Relaxed structures: Pm-3m BaZrO3(100) on P42/mnm MgTa2O6(100)

5 cells of BaZrO3(100) on 2 of MgTa2O6(100), with [02-1] along [001]; the film is strained by +0.3% and −2.2% in the plane and +0.7% along its normal. The learned potential PET-MAD placed the film on the substrate, for up to three pairs of terminations. DFT then relaxed up to 6 Å on each side of the interface, with the rest of the substrate held and the rest of the film rigid, and the same atoms of each slab alone.

The interface (25 Ba, 16 Mg, 171 O, 32 Ta and 25 Zr atoms), relaxed in r2SCAN+rVV10:
269
Lattice="0 9.1756 0 -9.4115 0 0 0 0 53.76" pbc="T T F"
O -6.583 2.908 7.089
O -1.877 2.908 7.089
O -6.588 6.266 7.085
O -1.882 6.266 7.085
O -6.279 0 7.222
O -1.573 0 7.222
Mg -7.057 4.588 8.064
Mg -2.352 4.588 8.064
Ta -6.952 1.528 8.193
Ta -2.246 1.528 8.193
Ta -6.952 7.645 8.191
Ta -2.247 7.645 8.191
O -8.205 9.173 8.809
O -3.499 9.173 8.809
O -8.175 2.949 9.048
O -3.469 2.949 9.048
O -8.171 6.227 9.053
O -3.465 6.227 9.053
O -5.72 1.589 9.603
O -1.014 1.589 9.603
O -5.669 4.588 9.635
O -0.963 4.588 9.635
O -5.719 7.586 9.6
O -1.013 7.586 9.6
Mg -9.374 -0.001 10.479
Mg -4.668 -0.001 10.479
Ta -9.398 3.071 10.511
Ta -4.692 3.071 10.511
Ta -9.397 6.106 10.512
Ta -4.691 6.106 10.512
O -8.469 1.605 11.444
O -3.764 1.605 11.444
O -8.511 4.588 11.4
O -3.806 4.588 11.4
O -8.471 7.571 11.445
O -3.765 7.571 11.445
O -6.128 2.977 11.919
O -1.422 2.977 11.919
O -6.129 6.199 11.918
O -1.423 6.199 11.918
O -6.168 0 11.967
O -1.462 0 11.967
Ta -7.059 1.539 12.864
Ta -2.353 1.539 12.864
Mg -7.059 4.588 12.864
Mg -2.353 4.588 12.864
Ta -7.059 7.637 12.864
Ta -2.353 7.637 12.864
O -7.955 0 13.761
O -3.25 0 13.761
O -8.009 2.984 13.814
O -3.303 2.984 13.814
O -8.009 6.192 13.814
O -3.303 6.192 13.814
O -5.656 1.604 14.267
O -0.95 1.604 14.267
O -5.603 4.588 14.32
O -0.897 4.588 14.32
O -5.656 7.571 14.267
O -0.95 7.571 14.267
Mg -4.706 0 15.217
Mg 0 0 15.217
Ta -4.706 3.049 15.217
Ta 0 3.049 15.217
Ta -4.706 6.127 15.217
Ta 0 6.127 15.217
O -8.515 4.588 16.113
O -3.809 4.588 16.113
O -8.461 1.604 16.167
O -3.756 1.604 16.167
O -8.461 7.571 16.167
O -3.756 7.571 16.167
O -6.108 2.984 16.619
O -1.403 2.984 16.619
O -6.108 6.192 16.619
O -1.403 6.192 16.619
O -6.162 0 16.673
O -1.456 0 16.673
Ta -7.059 1.539 17.57
Ta -2.353 1.539 17.57
Mg -7.059 4.588 17.57
Mg -2.353 4.588 17.57
Ta -7.059 7.637 17.57
Ta -2.353 7.637 17.57
O -7.955 0 18.466
O -3.25 0 18.466
O -8.009 2.984 18.52
O -3.303 2.984 18.52
O -8.009 6.192 18.52
O -3.303 6.192 18.52
O -5.656 1.604 18.972
O -0.95 1.604 18.972
O -5.603 4.588 19.026
O -0.897 4.588 19.026
O -5.656 7.571 18.972
O -0.95 7.571 18.972
Mg -4.706 0 19.922
Mg 0 0 19.922
Ta -4.706 3.049 19.922
Ta 0 3.049 19.922
Ta -4.706 6.127 19.922
Ta 0 6.127 19.922
O -8.52 4.584 20.826
O -3.824 4.588 20.836
O -8.461 1.62 20.892
O -3.772 1.603 20.86
O -3.736 7.54 20.893
O -8.492 7.585 20.863
O -6.11 2.991 21.326
O -1.443 3.004 21.303
O -6.141 6.189 21.319
O -1.388 6.174 21.349
O -1.441 0.012 21.355
O -6.149 9.14 21.375
Ta -6.966 1.446 22.185
Ta -2.243 7.711 22.203
Ta -2.417 1.625 22.336
Mg -7.008 4.568 22.325
Mg -2.356 4.59 22.282
Ta -7.188 7.504 22.367
O -3.249 9.165 23.137
O -7.938 0.001 23.194
O -7.947 2.971 23.25
O -3.25 6.194 23.227
O -3.339 2.947 23.323
O -8.117 6.163 23.257
O -0.931 1.612 23.553
O -5.691 1.616 23.673
O -5.726 7.488 23.661
O -1.047 4.545 23.847
O -1.029 7.593 23.766
O -5.645 4.637 23.861
Mg -4.766 9.101 24.399
Ta -9.308 3.132 24.48
Ta -4.552 6.084 24.517
Mg -9.404 0.035 24.56
Ta -4.765 2.903 24.898
Ta -0.195 6.151 24.927
O -8.621 4.57 25.553
O -3.799 4.607 25.596
O -8.565 7.596 25.669
O -4.303 7.573 25.723
O -4.166 1.322 25.759
O -9.363 1.736 25.785
O -6.183 3.079 26.053
O -1.436 6.152 26.275
Zr -2.841 5.291 27.642
Zr -4.137 8.946 27.563
Zr -7.914 7.728 27.676
O -6.233 8.706 27.72
Zr -0.662 1.862 27.798
O -1.659 3.673 27.789
Zr -6.64 3.949 27.812
O -2.523 0.884 27.93
O -7.383 5.749 27.884
O -9.249 9.144 28.022
O -4.62 4.522 28.097
O -8.243 2.796 28.158
O -3.384 7.257 28.177
O -4.499 0.148 29.74
O -6.328 3.596 29.849
O -2.399 5.435 29.773
O -8.18 7.422 29.795
Ba -7.277 1.006 29.94
O -0.75 1.904 29.894
Ba -3.481 2.734 29.867
Ba -9.236 4.63 29.899
Ba -5.365 6.481 29.918
Ba -1.589 8.305 29.881
Zr -4.444 0.046 31.9
Zr -6.328 3.711 31.941
O -4.445 4.645 31.905
O -7.264 5.544 31.92
Zr -2.556 5.535 31.911
O -0.675 6.468 31.944
Zr -8.202 7.383 31.922
O -3.518 7.369 31.864
O -9.117 0.052 31.961
O -2.559 0.923 31.966
O -5.385 1.871 31.981
Zr -0.685 1.873 31.96
O -8.223 2.814 31.964
O -1.64 3.701 32.004
O -6.314 8.284 31.951
O -4.442 0.038 34.038
Ba -7.266 0.955 34.038
O -0.678 1.873 34.038
Ba -3.501 2.79 34.038
O -6.325 3.708 34.038
Ba -9.148 4.625 34.038
O -2.56 5.543 34.038
Ba -5.383 6.46 34.038
O -8.207 7.378 34.038
Ba -1.619 8.296 34.038
O -9.148 0.038 36.15
Zr -4.442 0.038 36.15
O -2.56 0.955 36.15
O -5.383 1.873 36.15
Zr -0.678 1.873 36.15
O -8.207 2.79 36.15
Zr -6.325 3.708 36.15
O -1.619 3.708 36.15
O -4.442 4.625 36.15
O -7.266 5.543 36.15
Zr -2.56 5.543 36.15
O -0.678 6.46 36.15
Zr -8.207 7.378 36.15
O -3.501 7.378 36.15
O -6.325 8.296 36.15
O -4.442 0.038 38.262
Ba -7.266 0.955 38.262
O -0.678 1.873 38.262
Ba -3.501 2.79 38.262
O -6.325 3.708 38.262
Ba -9.148 4.625 38.262
O -2.56 5.543 38.262
Ba -5.383 6.46 38.262
O -8.207 7.378 38.262
Ba -1.619 8.296 38.262
O -9.148 0.038 40.374
Zr -4.442 0.038 40.374
O -2.56 0.955 40.374
O -5.383 1.873 40.374
Zr -0.678 1.873 40.374
O -8.207 2.79 40.374
Zr -6.325 3.708 40.374
O -1.619 3.708 40.374
O -4.442 4.625 40.374
O -7.266 5.543 40.374
Zr -2.56 5.543 40.374
O -0.678 6.46 40.374
Zr -8.207 7.378 40.374
O -3.501 7.378 40.374
O -6.325 8.296 40.374
O -4.442 0.036 42.473
Ba -7.263 0.955 42.453
O -0.678 1.871 42.473
Ba -3.498 2.79 42.453
O -6.325 3.707 42.473
Ba -9.145 4.625 42.453
O -2.56 5.542 42.473
Ba -5.38 6.46 42.453
O -8.207 7.377 42.473
Ba -1.616 8.295 42.453
O -9.16 0.03 44.6
Zr -4.441 0.037 44.63
O -2.562 0.949 44.613
O -5.395 1.865 44.6
Zr -0.677 1.872 44.63
O -8.209 2.784 44.613
Zr -6.323 3.707 44.63
O -1.63 3.7 44.6
O -4.445 4.619 44.613
O -7.277 5.535 44.6
Zr -2.559 5.542 44.63
O -0.68 6.454 44.613
Zr -8.206 7.378 44.63
O -3.513 7.37 44.6
O -6.327 8.289 44.613
Ba -7.258 0.958 46.548
Ba -3.494 2.793 46.548
Ba -9.14 4.629 46.548
Ba -5.376 6.464 46.548
Ba -1.611 8.299 46.548
O -4.448 0.03 46.682
O -0.684 1.865 46.682
O -6.331 3.7 46.682
O -2.566 5.536 46.682
O -8.213 7.371 46.682

The strained slab of Pm-3m BaZrO3(100) alone (25 Ba, 75 O and 25 Zr atoms), relaxed in r2SCAN+rVV10:
125
Lattice="0 9.1756 0 -9.4115 0 0 0 0 32" pbc="T T F"
O -9.155 0.029 6.537
O -5.391 1.864 6.537
O -1.626 3.699 6.537
O -7.273 5.534 6.537
O -3.509 7.37 6.537
Zr -4.452 0.031 6.61
O -2.566 0.946 6.611
Zr -0.687 1.866 6.61
O -8.213 2.781 6.611
Zr -6.334 3.701 6.61
O -4.448 4.616 6.611
Zr -2.569 5.536 6.61
O -0.684 6.451 6.611
Zr -8.216 7.371 6.61
O -6.331 8.286 6.611
Ba -7.272 0.95 8.537
Ba -3.507 2.785 8.537
Ba -9.154 4.62 8.537
Ba -5.39 6.455 8.537
Ba -1.625 8.29 8.537
O -4.45 0.029 8.605
O -0.685 1.864 8.605
O -6.332 3.7 8.605
O -2.567 5.535 8.605
O -8.214 7.37 8.605
O -9.16 0.03 10.72
Zr -4.452 0.032 10.733
O -2.568 0.946 10.728
O -5.395 1.865 10.72
Zr -0.688 1.867 10.733
O -8.215 2.781 10.728
Zr -6.335 3.702 10.733
O -1.63 3.7 10.72
O -4.45 4.617 10.728
O -7.277 5.535 10.72
Zr -2.57 5.537 10.733
O -0.686 6.452 10.728
Zr -8.217 7.372 10.733
O -3.513 7.37 10.72
O -6.333 8.287 10.728
O -4.45 0.032 12.819
Ba -7.274 0.949 12.819
O -0.686 1.867 12.819
Ba -3.509 2.784 12.819
O -6.333 3.702 12.819
Ba -9.156 4.62 12.819
O -2.568 5.537 12.819
Ba -5.391 6.455 12.819
O -8.215 7.372 12.819
Ba -1.627 8.29 12.819
O -9.156 0.032 14.931
Zr -4.45 0.032 14.931
O -2.568 0.949 14.931
O -5.391 1.867 14.931
Zr -0.686 1.867 14.931
O -8.215 2.784 14.931
Zr -6.333 3.702 14.931
O -1.627 3.702 14.931
O -4.45 4.62 14.931
O -7.274 5.537 14.931
Zr -2.568 5.537 14.931
O -0.686 6.455 14.931
Zr -8.215 7.372 14.931
O -3.509 7.372 14.931
O -6.333 8.29 14.931
O -4.45 0.032 17.043
Ba -7.274 0.949 17.043
O -0.686 1.867 17.043
Ba -3.509 2.784 17.043
O -6.333 3.702 17.043
Ba -9.156 4.62 17.043
O -2.568 5.537 17.043
Ba -5.391 6.455 17.043
O -8.215 7.372 17.043
Ba -1.627 8.29 17.043
O -9.156 0.032 19.155
Zr -4.45 0.032 19.155
O -2.568 0.949 19.155
O -5.391 1.867 19.155
Zr -0.686 1.867 19.155
O -8.215 2.784 19.155
Zr -6.333 3.702 19.155
O -1.627 3.702 19.155
O -4.45 4.62 19.155
O -7.274 5.537 19.155
Zr -2.568 5.537 19.155
O -0.686 6.455 19.155
Zr -8.215 7.372 19.155
O -3.509 7.372 19.155
O -6.333 8.29 19.155
Ba -7.271 0.949 21.234
Ba -3.506 2.784 21.234
Ba -9.153 4.619 21.234
Ba -5.388 6.454 21.234
Ba -1.624 8.29 21.234
O -4.45 0.031 21.253
O -0.686 1.866 21.253
O -6.333 3.701 21.253
O -2.568 5.536 21.253
O -8.215 7.371 21.253
O -9.168 0.024 23.381
Zr -4.449 0.031 23.411
O -2.571 0.943 23.394
O -5.403 1.859 23.381
Zr -0.685 1.866 23.411
O -8.217 2.778 23.394
Zr -6.332 3.702 23.411
O -1.638 3.695 23.381
O -4.453 4.613 23.394
O -7.285 5.53 23.381
Zr -2.567 5.537 23.411
O -0.688 6.448 23.394
Zr -8.214 7.372 23.411
O -3.521 7.365 23.381
O -6.335 8.284 23.394
Ba -7.266 0.953 25.328
Ba -3.502 2.788 25.328
Ba -9.149 4.623 25.328
Ba -5.384 6.458 25.328
Ba -1.619 8.293 25.328
O -4.456 0.025 25.463
O -0.692 1.86 25.463
O -6.339 3.695 25.463
O -2.574 5.53 25.463
O -8.221 7.365 25.463

The interface (25 Ba, 16 Mg, 171 O, 32 Ta and 25 Zr atoms), relaxed in r2SCAN+rVV10:
269
Lattice="0 9.1756 0 -9.4115 0 0 0 0 53.76" pbc="T T F"
O -6.583 2.908 6.788
O -1.877 2.908 6.788
O -6.588 6.266 6.784
O -1.882 6.266 6.784
O -6.279 0 6.921
O -1.573 0 6.921
Mg -7.057 4.588 7.763
Mg -2.352 4.588 7.763
Ta -6.952 1.528 7.893
Ta -2.246 1.528 7.893
Ta -6.952 7.645 7.89
Ta -2.247 7.645 7.89
O -8.205 9.173 8.508
O -3.499 9.173 8.508
O -8.175 2.949 8.747
O -3.469 2.949 8.747
O -8.171 6.227 8.752
O -3.465 6.227 8.752
O -5.72 1.589 9.302
O -1.014 1.589 9.302
O -5.669 4.588 9.334
O -0.963 4.588 9.334
O -5.719 7.586 9.299
O -1.013 7.586 9.299
Mg -9.374 -0.001 10.178
Mg -4.668 -0.001 10.178
Ta -9.398 3.071 10.21
Ta -4.692 3.071 10.21
Ta -9.397 6.106 10.211
Ta -4.691 6.106 10.211
O -8.469 1.605 11.143
O -3.764 1.605 11.143
O -8.511 4.588 11.099
O -3.806 4.588 11.099
O -8.471 7.571 11.144
O -3.765 7.571 11.144
O -6.128 2.977 11.618
O -1.422 2.977 11.618
O -6.129 6.199 11.618
O -1.423 6.199 11.618
O -6.168 0 11.666
O -1.462 0 11.666
Ta -7.059 1.539 12.563
Ta -2.353 1.539 12.563
Mg -7.059 4.588 12.563
Mg -2.353 4.588 12.563
Ta -7.059 7.637 12.563
Ta -2.353 7.637 12.563
O -7.955 0 13.46
O -3.25 0 13.46
O -8.009 2.984 13.513
O -3.303 2.984 13.513
O -8.009 6.192 13.513
O -3.303 6.192 13.513
O -5.656 1.604 13.966
O -0.95 1.604 13.966
O -5.603 4.588 14.019
O -0.897 4.588 14.019
O -5.656 7.571 13.966
O -0.95 7.571 13.966
Mg -4.706 0 14.916
Mg 0 0 14.916
Ta -4.706 3.049 14.916
Ta 0 3.049 14.916
Ta -4.706 6.127 14.916
Ta 0 6.127 14.916
O -8.515 4.588 15.813
O -3.809 4.588 15.813
O -8.461 1.604 15.866
O -3.756 1.604 15.866
O -8.461 7.571 15.866
O -3.756 7.571 15.866
O -6.108 2.984 16.319
O -1.403 2.984 16.319
O -6.108 6.192 16.319
O -1.403 6.192 16.319
O -6.162 0 16.372
O -1.456 0 16.372
Ta -7.059 1.539 17.269
Ta -2.353 1.539 17.269
Mg -7.059 4.588 17.269
Mg -2.353 4.588 17.269
Ta -7.059 7.637 17.269
Ta -2.353 7.637 17.269
O -7.955 0 18.166
O -3.25 0 18.166
O -8.009 2.984 18.219
O -3.303 2.984 18.219
O -8.009 6.192 18.219
O -3.303 6.192 18.219
O -5.656 1.604 18.671
O -0.95 1.604 18.671
O -5.603 4.588 18.725
O -0.897 4.588 18.725
O -5.656 7.571 18.671
O -0.95 7.571 18.671
Mg -4.706 0 19.622
Mg 0 0 19.622
Ta -4.706 3.049 19.622
Ta 0 3.049 19.622
Ta -4.706 6.127 19.622
Ta 0 6.127 19.622
O -8.526 4.587 20.531
O -3.815 4.59 20.532
O -8.478 1.606 20.561
O -3.771 1.618 20.584
O -8.47 7.556 20.578
O -3.772 7.565 20.584
O -6.137 3.008 21.025
O -1.405 2.983 21.049
O -6.106 6.181 21.063
O -1.409 6.196 21.067
O -6.16 9.149 21.078
O -1.449 9.164 21.111
Ta -7.033 1.511 21.939
Ta -2.328 1.524 21.992
Mg -7.046 4.582 22.017
Mg -2.314 4.583 22.036
Ta -7.039 7.636 21.985
Ta -2.355 7.656 21.989
O -8.001 0 22.837
O -3.307 0.009 22.877
O -8.05 2.968 22.936
O -3.354 2.973 22.916
O -8.098 6.167 22.881
O -3.399 6.191 22.922
O -5.734 1.629 23.318
O -1.083 1.649 23.449
O -5.833 7.518 23.487
O -1.118 7.534 23.472
O -1.106 4.546 23.706
O -5.848 4.601 23.735
Ta -4.64 3.114 24.282
Ta -9.309 6.127 24.313
Mg -9.383 9.15 24.323
Mg -4.783 0.058 24.392
Ta -9.264 3.043 24.363
Ta -4.578 6.151 24.38
O -3.769 4.594 25.188
O -8.544 4.613 25.253
O -8.897 1.591 25.398
O -8.81 7.511 25.37
O -4.122 7.601 25.37
O -4.582 1.779 25.505
O -5.182 5.205 27.889
O -1.31 6.833 27.938
O -2.992 1.4 27.997
O -9.041 3.313 27.97
Ba -7.907 6.05 28.007
O -6.81 8.787 27.957
Ba -0.348 0.578 28.06
Ba -5.985 2.285 28.078
Ba -2.264 4.197 28.065
Ba -4.104 7.881 28.11
O -4.136 3.275 29.94
O -7.896 1.443 29.977
Zr -3.157 1.442 30.026
Zr -8.844 3.288 30.01
O -6.953 4.178 29.987
Zr -5.089 5.113 29.974
O -3.188 6.002 30.016
Zr -1.296 6.937 29.994
O -8.827 7.868 29.976
Zr -6.941 8.777 30
O -5.062 0.554 30.052
O -0.347 5.123 30.132
O -6.004 6.949 30.108
O -2.248 8.759 30.091
O -1.298 2.362 30.157
O -5.067 5.079 32.139
Ba -0.355 0.523 32.173
O -3.203 1.455 32.171
Ba -6.009 2.358 32.171
O -8.788 3.265 32.167
Ba -2.243 4.201 32.17
Ba -7.891 6.025 32.165
O -1.301 6.947 32.16
Ba -4.12 7.858 32.166
O -6.966 8.802 32.156
O -5.065 0.522 34.255
O -7.888 1.44 34.255
Zr -3.183 1.44 34.255
O -1.3 2.357 34.255
Zr -8.829 3.275 34.255
O -4.124 3.275 34.255
O -6.947 4.193 34.255
Zr -5.065 5.11 34.255
O -0.359 5.11 34.255
O -3.183 6.028 34.255
O -6.006 6.945 34.255
Zr -1.3 6.945 34.255
O -8.829 7.863 34.255
Zr -6.947 8.78 34.255
O -2.241 8.78 34.255
Ba -0.359 0.522 36.367
O -3.183 1.44 36.367
Ba -6.006 2.357 36.367
O -8.829 3.275 36.367
Ba -2.241 4.193 36.367
O -5.065 5.11 36.367
Ba -7.888 6.028 36.367
O -1.3 6.945 36.367
Ba -4.124 7.863 36.367
O -6.947 8.78 36.367
O -5.065 0.522 38.478
O -7.888 1.44 38.478
Zr -3.183 1.44 38.478
O -1.3 2.357 38.478
Zr -8.829 3.275 38.478
O -4.124 3.275 38.478
O -6.947 4.193 38.478
Zr -5.065 5.11 38.478
O -0.359 5.11 38.478
O -3.183 6.028 38.478
O -6.006 6.945 38.478
Zr -1.3 6.945 38.478
O -8.829 7.863 38.478
Zr -6.947 8.78 38.478
O -2.241 8.78 38.478
Ba -0.359 0.522 40.59
O -3.183 1.44 40.59
Ba -6.006 2.357 40.59
O -8.829 3.275 40.59
Ba -2.241 4.193 40.59
O -5.065 5.11 40.59
Ba -7.888 6.028 40.59
O -1.3 6.945 40.59
Ba -4.124 7.863 40.59
O -6.947 8.78 40.59
O -5.064 0.521 42.681
O -7.887 1.44 42.688
Zr -3.186 1.44 42.677
O -1.299 2.356 42.681
Zr -8.833 3.275 42.677
O -4.122 3.275 42.688
O -6.946 4.191 42.681
Zr -5.068 5.11 42.677
O -0.358 5.111 42.688
O -3.181 6.026 42.681
O -6.005 6.946 42.688
Zr -1.304 6.945 42.677
O -8.828 7.861 42.681
Zr -6.95 8.78 42.677
O -2.24 8.781 42.688
O -3.18 1.438 44.806
O -8.827 3.273 44.806
O -5.063 5.108 44.806
O -1.298 6.944 44.806
O -6.945 8.779 44.806
Ba -0.36 0.522 44.873
Ba -6.007 2.357 44.873
Ba -2.242 4.192 44.873
Ba -7.889 6.027 44.873
Ba -4.125 7.862 44.873
O -5.061 0.519 46.799
Zr -3.187 1.438 46.801
O -1.296 2.355 46.799
Zr -8.834 3.273 46.801
O -6.943 4.19 46.799
Zr -5.069 5.108 46.801
O -3.178 6.025 46.799
Zr -1.304 6.944 46.801
O -8.825 7.86 46.799
Zr -6.951 8.779 46.801
O -7.884 1.439 46.873
O -4.12 3.275 46.873
O -0.355 5.11 46.873
O -6.002 6.945 46.873
O -2.237 8.78 46.873

The strained slab of Pm-3m BaZrO3(100) alone (25 Ba, 75 O and 25 Zr atoms), relaxed in r2SCAN+rVV10:
125
Lattice="0 9.1756 0 -9.4115 0 0 0 0 32" pbc="T T F"
O -3.18 1.431 6.538
O -8.825 3.271 6.539
O -5.065 5.107 6.539
O -1.299 6.939 6.538
O -6.94 8.775 6.539
Ba -0.351 0.516 6.67
Ba -5.997 2.352 6.67
Ba -2.23 4.189 6.67
Ba -7.878 6.021 6.67
Ba -4.116 7.858 6.669
O -5.059 0.517 8.617
O -7.884 1.434 8.626
Zr -3.176 1.435 8.591
O -1.294 2.352 8.613
Zr -8.823 3.269 8.591
O -4.118 3.27 8.624
O -6.941 4.186 8.616
Zr -5.058 5.105 8.592
O -0.355 5.104 8.626
O -3.178 6.023 8.615
O -6.002 6.939 8.629
Zr -1.294 6.94 8.591
O -8.824 7.857 8.612
Zr -6.94 8.775 8.592
O -2.236 8.775 8.628
O -3.176 1.436 10.745
O -8.824 3.27 10.745
O -5.058 5.104 10.745
O -1.294 6.94 10.745
O -6.942 8.776 10.745
Ba -0.353 0.517 10.769
Ba -6.001 2.352 10.77
Ba -2.236 4.188 10.77
Ba -7.883 6.022 10.77
Ba -4.118 7.858 10.769
O -5.059 0.518 12.847
O -7.882 1.436 12.847
Zr -3.177 1.436 12.847
O -1.294 2.353 12.847
Zr -8.823 3.271 12.847
O -4.118 3.271 12.847
O -6.941 4.188 12.847
Zr -5.059 5.106 12.847
O -0.353 5.106 12.847
O -3.177 6.024 12.847
O -6 6.941 12.847
Zr -1.294 6.941 12.847
O -8.823 7.859 12.847
Zr -6.941 8.776 12.847
O -2.235 8.776 12.847
Ba -0.353 0.518 14.958
O -3.177 1.436 14.958
Ba -6 2.353 14.958
O -8.823 3.271 14.958
Ba -2.235 4.188 14.958
O -5.059 5.106 14.958
Ba -7.882 6.024 14.958
O -1.294 6.941 14.958
Ba -4.118 7.859 14.958
O -6.941 8.776 14.958
O -5.059 0.518 17.07
O -7.882 1.436 17.07
Zr -3.177 1.436 17.07
O -1.294 2.353 17.07
Zr -8.823 3.271 17.07
O -4.118 3.271 17.07
O -6.941 4.188 17.07
Zr -5.059 5.106 17.07
O -0.353 5.106 17.07
O -3.177 6.024 17.07
O -6 6.941 17.07
Zr -1.294 6.941 17.07
O -8.823 7.859 17.07
Zr -6.941 8.776 17.07
O -2.235 8.776 17.07
Ba -0.353 0.518 19.182
O -3.177 1.436 19.182
Ba -6 2.353 19.182
O -8.823 3.271 19.182
Ba -2.235 4.188 19.182
O -5.059 5.106 19.182
Ba -7.882 6.024 19.182
O -1.294 6.941 19.182
Ba -4.118 7.859 19.182
O -6.941 8.776 19.182
O -5.058 0.517 21.273
O -7.881 1.436 21.28
Zr -3.18 1.435 21.269
O -1.293 2.352 21.273
Zr -8.827 3.27 21.269
O -4.116 3.271 21.28
O -6.94 4.187 21.273
Zr -5.062 5.106 21.269
O -0.352 5.106 21.28
O -3.175 6.022 21.273
O -5.999 6.941 21.28
Zr -1.298 6.941 21.269
O -8.822 7.857 21.273
Zr -6.945 8.776 21.269
O -2.234 8.777 21.28
O -3.174 1.434 23.398
O -8.821 3.269 23.398
O -5.057 5.104 23.398
O -1.292 6.939 23.398
O -6.939 8.774 23.398
Ba -0.354 0.518 23.465
Ba -6.001 2.353 23.465
Ba -2.236 4.188 23.465
Ba -7.883 6.023 23.465
Ba -4.119 7.858 23.465
O -5.055 0.515 25.391
Zr -3.181 1.434 25.393
O -1.29 2.35 25.391
Zr -8.828 3.269 25.393
O -6.937 4.186 25.391
Zr -5.063 5.104 25.393
O -3.172 6.021 25.391
Zr -1.298 6.939 25.393
O -8.819 7.856 25.391
Zr -6.945 8.774 25.393
O -7.878 1.435 25.465
O -4.114 3.27 25.465
O -0.349 5.105 25.465
O -5.996 6.941 25.465
O -2.231 8.776 25.465
